Relaxed point defects in La2Sb4Au (P-4m2)

Each is one defect in a periodic cell, named by the atoms that it adds and removes. Nearby atoms may have rearranged, and its site needn't be the most stable one. Unless it was free, the lattice is the bulk crystal's, which may come from another functional.

One Sb vacancy (Au8La16Sb31), relaxed in r2SCAN:
55
Lattice="-9.0172 -9.0172 0 0 9.0172 10.0886 -18.0344 18.0344 20.1772" pbc="T T T"
Sb -4.482 -4.482 0
Sb -2.254 -2.254 0
Sb -0.026 -0.026 0
La -0.069 2.254 2.584
Au -9.007 0.025 5.072
Au -4.518 0.025 5.072
Au -4.518 4.484 5.072
Sb -9.014 -2.265 6.546
Sb -13.528 -2.244 6.546
Sb -8.972 2.254 6.629
Sb -4.553 2.254 6.629
La -11.275 -0.007 7.469
La -2.251 4.515 7.469
La -6.763 4.578 7.504
Sb -18.027 0.007 10.089
Sb -13.533 0.007 10.089
Sb -15.78 2.254 10.089
Sb -11.263 2.254 10.073
Sb -13.533 4.501 10.089
Sb -9.044 4.535 10.089
Sb -11.271 6.763 10.089
Sb -6.763 6.754 10.104
La -13.519 6.759 12.709
La -9.024 6.766 12.709
La -9.013 11.271 12.714
La -4.513 11.271 12.714
Sb -15.78 4.513 13.633
Sb -11.282 4.506 13.631
Sb -11.261 9.02 13.631
Sb -6.763 9.013 13.633
Au -13.55 9.027 15.105
Au -9.007 13.501 15.16
Sb -22.546 6.753 16.634
Sb -18.032 6.773 16.634
Sb -18.039 11.271 16.633
Sb -13.522 11.271 16.633
La -20.285 9.01 17.557
La -15.78 9.022 17.551
La -15.78 13.521 17.551
La -11.275 13.533 17.557
Sb -20.297 11.271 20.162
Sb -18.027 13.518 20.177
Sb -15.78 15.789 20.193
Sb -13.499 18.008 20.177
La -22.536 15.784 22.797
La -18.041 15.777 22.797
La -13.457 20.289 22.762
Sb -24.797 13.481 23.636
Sb -15.78 18.079 23.636
Sb -20.278 13.523 23.72
Sb -20.299 18.037 23.72
Au -27.027 13.516 25.194
Au -22.568 13.516 25.194
Au -18.01 18.044 25.194
La -24.797 17.965 27.681
